Relaxed surfaces of Fe2Si (P-3m1)

Miller indices refer to the conventional cell with roughly a = 3.9 Å, c = 4.8 Å. A slab's termination, or an adsorbate's site, needn't be the most stable one. Unless it was free, the lattice is the bulk crystal's, which may come from another functional.

A (0001) slab (16 Fe and 8 Si atoms), relaxed in RPBE:
24
Lattice="3.954 0 0 0 6.8485 0 0 0 23.9081" pbc="T T F"
Fe 0 6.846 7.275
Si 0 2.327 8.028
Si 1.977 5.623 7.971
Fe 1.977 1.086 8.62
Fe 0 4.597 8.667
Fe 1.977 3.405 9.345
Fe 0 0.007 9.611
Fe 0 2.294 10.414
Fe 1.977 5.692 10.426
Si 1.977 1.134 11.059
Si 0 4.572 11.067
Fe 1.977 3.413 11.873
Fe 0 0.011 12.035
Si 0 2.291 12.849
Si 1.977 5.701 12.841
Fe 1.977 1.13 13.493
Fe 0 4.58 13.482
Fe 1.977 3.417 14.297
Fe 0 0.019 14.562
Fe 1.977 5.676 15.241
Fe 0 2.338 15.288
Si 1.977 1.097 15.88
Si 0 4.649 15.937
Fe 1.977 3.427 16.632

A (0001) slab with CO2H added as an adsorbate (1 C, 32 Fe, 1 H, 2 O and 16 Si atoms, net moment 0.5 μB), relaxed in RPBE with the first 26 atoms held:
52
Lattice="3.954 6.8485 0 -3.954 6.8485 0 0 0 23.9081" pbc="T T F"
Fe 0 6.846 6.025
Fe 0 13.694 6.025
Si -1.977 5.623 6.721
Si 1.977 5.623 6.721
Si 0 2.327 6.778
Si 0 9.176 6.778
Fe 0 4.597 7.417
Fe -1.977 7.934 7.37
Fe 1.977 7.934 7.37
Fe 0 11.446 7.417
Fe -1.977 10.254 8.095
Fe 1.977 10.254 8.095
Fe 0 0.007 8.361
Fe 0 6.856 8.361
Fe 0 2.294 9.164
Fe -1.977 5.692 9.176
Fe 1.977 5.692 9.176
Fe 0 9.143 9.164
Si 0 4.572 9.817
Si -1.977 7.982 9.809
Si 1.977 7.982 9.809
Si 0 11.421 9.817
Fe -1.977 10.261 10.623
Fe 1.977 10.261 10.623
Fe 0 0.011 10.785
Fe 0 6.86 10.785
Si 0 2.289 11.571
Si -1.981 5.7 11.598
Si 1.978 5.7 11.586
Si 0.002 9.143 11.592
Fe -0.001 4.571 12.212
Fe -1.975 7.985 12.24
Fe 1.978 7.984 12.232
Fe -0.005 11.424 12.238
Fe -1.97 10.263 13.069
Fe 1.967 10.27 13.082
Fe 0.009 0.017 13.31
Fe -0.007 6.863 13.3
Fe -0.009 2.344 14
Fe -1.992 5.669 14.012
Fe 1.998 5.68 13.972
Fe 0.001 9.169 14.017
Si 0.02 4.683 14.602
Si -1.963 7.968 14.632
Si 1.955 7.951 14.595
Si -0.02 11.42 14.712
Fe -1.873 3.414 15.501
Fe 1.828 3.417 15.482
C 0.591 3.234 17.086
O -0.68 3.218 17.166
O 1.244 3.135 18.274
H 0.563 3.07 18.983

A (0001) slab with CO2H added as an adsorbate (1 C, 32 Fe, 1 H, 2 O and 16 Si atoms, net moment 0.1 μB), relaxed in RPBE with the first 26 atoms held:
52
Lattice="3.954 6.8485 0 -3.954 6.8485 0 0 0 23.9081" pbc="T T F"
Fe 0 6.846 6.025
Fe 0 13.694 6.025
Si -1.977 5.623 6.721
Si 1.977 5.623 6.721
Si 0 2.327 6.778
Si 0 9.176 6.778
Fe 0 4.597 7.417
Fe -1.977 7.934 7.37
Fe 1.977 7.934 7.37
Fe 0 11.446 7.417
Fe -1.977 10.254 8.095
Fe 1.977 10.254 8.095
Fe 0 0.007 8.361
Fe 0 6.856 8.361
Fe 0 2.294 9.164
Fe -1.977 5.692 9.176
Fe 1.977 5.692 9.176
Fe 0 9.143 9.164
Si 0 4.572 9.817
Si -1.977 7.982 9.809
Si 1.977 7.982 9.809
Si 0 11.421 9.817
Fe -1.977 10.261 10.623
Fe 1.977 10.261 10.623
Fe 0 0.011 10.785
Fe 0 6.86 10.785
Si 0 2.29 11.578
Si -1.98 5.699 11.587
Si 1.98 5.699 11.587
Si 0 9.144 11.592
Fe 0 4.574 12.21
Fe -1.977 7.984 12.231
Fe 1.976 7.984 12.231
Fe 0 11.424 12.233
Fe -1.971 10.266 13.078
Fe 1.971 10.266 13.078
Fe 0 0.019 13.303
Fe 0 6.868 13.3
Fe 0 2.341 14.018
Fe -1.991 5.675 13.986
Fe 1.991 5.675 13.986
Fe 0 9.177 14.028
Si 0 4.673 14.592
Si -1.963 7.958 14.603
Si 1.963 7.958 14.603
Si 0 11.437 14.693
Fe -1.873 3.433 15.508
Fe 1.873 3.432 15.508
O -1.15 3.334 17.362
O 1.15 3.334 17.361
C 0 3.313 17.904
H 0 3.269 19.012
